Relaxed crystal structures

Sr2GaO3Cl (P4/nmm), relaxed in r2SCAN:
{"group": "P4/nmm", "origin": 2, "cell": {"a": 3.881, "c": 14.55}, "sites": [["Sr", "2c", 0.25, 0.25, 0.0938], ["Sr", "2c", 0.25, 0.25, 0.3413], ["Ga", "2c", 0.25, 0.25, 0.7968], ["O", "2c", 0.25, 0.25, 0.9254], ["O", "4f", 0.75, 0.25, 0.2283], ["Cl", "2c", 0.25, 0.25, 0.5775]]}

Sr2GaTaO6 (I4/m), relaxed in PBEsol:
{"group": "I4/m", "cell": {"a": 5.541, "c": 7.924}, "sites": [["Sr", "4d", 0, 0.5, 0.25], ["Ga", "2a", 0, 0, 0], ["Ta", "2b", 0, 0, 0.5], ["O", "4e", 0, 0, 0.2503], ["O", "8h", 0.2154, 0.2848, 0]]}

SrGa2Se4 (I422), relaxed in r2SCAN:
{"group": "I422", "cell": {"a": 7.79, "c": 6.246}, "sites": [["Sr", "2a", 0, 0, 0], ["Ga", "4c", 0, 0.5, 0], ["Se", "8j", 0.1679, 0.6679, 0.25]]}

SrGa2Se4 (P4/nbm), relaxed in r2SCAN:
{"group": "P4/nbm", "origin": 2, "cell": {"a": 7.777, "c": 6.266}, "sites": [["Sr", "2a", 0.25, 0.25, 0], ["Ga", "2c", 0.75, 0.25, 0], ["Ga", "2d", 0.75, 0.25, 0.5], ["Se", "8m", 0.9181, 0.0819, 0.2482]]}

Sr2GaNbO6 (R-3), relaxed in r2SCAN:
{"group": "R-3", "cell": {"a": 5.584, "c": 13.626}, "sites": [["Sr", "6c", 0, 0, 0.2498], ["Ga", "3a", 0, 0, 0], ["Nb", "3b", 0, 0, 0.5], ["O", "18f", 0.5317, 0, 0.2501]]}
